Relaxed surfaces of GeNi3In2 (P6/mmm)

Miller indices refer to the conventional cell with roughly a = 5.0 Å, c = 4.4 Å. A slab's termination, or an adsorbate's site, needn't be the most stable one. Unless it was free, the lattice is the bulk crystal's, which may come from another functional.

A (10-11) slab with H added as an adsorbate (Ge3HIn6Ni9), relaxed in r2SCAN with the first 11 atoms held:
19
Lattice="4.9885 0 0 2.4943 6.2165 0 0 0 23.6593" pbc="T T F"
In 5.496 4.232 6.531
Ni 2.301 0.223 7.588
In 3.115 2.659 7.598
Ge 4.908 0.2 7.827
Ni 5.698 2.357 8.451
Ni 3.733 4.685 9.057
Ni 6.199 4.808 9.051
In 2.413 0.706 10.027
Ni 2.31 3.214 10.58
Ge 4.866 3.214 10.58
In 2.413 5.722 11.132
Ni 3.678 1.8 12.142
Ni 1.17 1.621 12.16
H 2.323 2.884 12.248
Ni 5.935 4.084 12.657
Ge 4.872 6.119 13.276
Ni 4.787 0.031 13.554
In 5.041 2.36 14.488
In 2.707 4.054 14.687
